Relaxed crystal structures

LaBr (Fm-3m), relaxed in PBE:
{"group": "Fm-3m", "cell": {"a": 6.123}, "sites": [["La", "4a", 0, 0, 0], ["Br", "4b", 0.5, 0.5, 0.5]]}
